Relaxed structures: R-3c LaAlO3(0001) on P42/mnm TiO2(101)

2 cells of LaAlO3(0001) on 2 of TiO2(101), with [2-1-10] along [10-1]; the film is strained by +2.0% and −1.0% in the plane and −0.1% along its normal. The learned potential PET-MAD placed the film on the substrate, for up to three pairs of terminations. DFT then relaxed up to 6 Å on each side of the interface, with the rest of the substrate held and the rest of the film rigid, and the same atoms of each slab alone.

The strained slab of R-3c LaAlO3(0001) alone (18 Al, 18 La and 54 O atoms), relaxed in r2SCAN+rVV10:
90
Lattice="0 5.4581 0 -9.175 0 0 0 0 33.6" pbc="T T F"
O -7.126 2.209 6.762
La -0.151 1.823 6.953
O -0.234 4.931 7.167
O -2.201 2.927 7.293
Al -1.657 4.441 8.168
Al -6.396 2.014 8.282
O -5.442 0.724 9.035
O -1.187 0.758 9.162
O -7.899 1.739 9.217
La -3.242 1.998 9.163
O -5.734 3.405 9.151
O -3.196 4.597 9.162
La -7.887 4.708 9.214
O -0.746 3.477 9.388
Al -4.785 4.729 10.125
Al -0.221 1.951 10.312
O -8.77 0.47 11.341
O -3.936 0.559 11.327
O -4.141 3.289 11.327
O -6.319 4.891 11.297
La -6.278 1.964 11.406
O -1.724 2.125 11.396
O -8.416 3.188 11.406
La -1.779 4.714 11.365
Al -3.249 1.982 12.435
Al -7.84 4.688 12.435
O -7.185 0.683 13.54
O -2.356 0.681 13.521
O -4.768 1.821 13.533
La -0.185 1.992 13.532
O -6.944 3.41 13.521
O -2.597 3.412 13.54
O -0.18 4.55 13.533
La -4.773 4.721 13.532
Al -6.3 1.98 14.619
Al -1.713 4.709 14.619
O -5.657 0.549 15.715
O -0.828 0.547 15.7
La -3.245 1.97 15.709
O -7.831 2.14 15.707
O -5.416 3.276 15.7
O -1.069 3.278 15.715
La -7.832 4.699 15.709
O -3.244 4.869 15.707
Al -0.184 1.981 16.796
Al -4.771 4.71 16.796
O -8.473 0.681 17.873
O -4.126 0.683 17.892
O -1.71 1.821 17.885
La -6.302 1.992 17.884
O -8.714 3.412 17.892
O -3.886 3.41 17.873
O -6.297 4.55 17.885
La -1.714 4.721 17.884
Al -3.242 1.98 18.972
Al -7.83 4.709 18.972
O -6.945 0.547 20.052
O -2.599 0.549 20.067
La -0.186 1.97 20.061
O -4.773 2.14 20.059
O -7.186 3.278 20.067
O -2.357 3.276 20.052
La -4.774 4.699 20.061
O -0.185 4.869 20.059
Al -6.292 2 21.147
Al -1.709 4.708 21.151
O -5.373 0.752 22.239
La -3.177 1.978 22.223
O -5.713 3.49 22.182
O -3.235 4.565 22.184
La -7.859 4.73 22.173
O -1.024 0.678 22.25
O -7.811 1.808 22.287
O -0.818 3.405 22.264
Al -4.739 4.734 23.263
Al -0.172 1.962 23.466
O -4.206 3.217 24.203
La -6.237 1.979 24.342
O -3.787 0.469 24.408
O -1.761 2.088 24.428
La -1.722 4.696 24.409
O -6.231 4.932 24.369
O -8.694 0.503 24.526
O -8.395 3.273 24.455
Al -7.749 4.685 25.302
Al -3.282 2.274 25.432
O -2.74 3.793 26.291
O -4.683 1.753 26.433
La -4.816 4.894 26.573
O -7.034 4.597 26.841
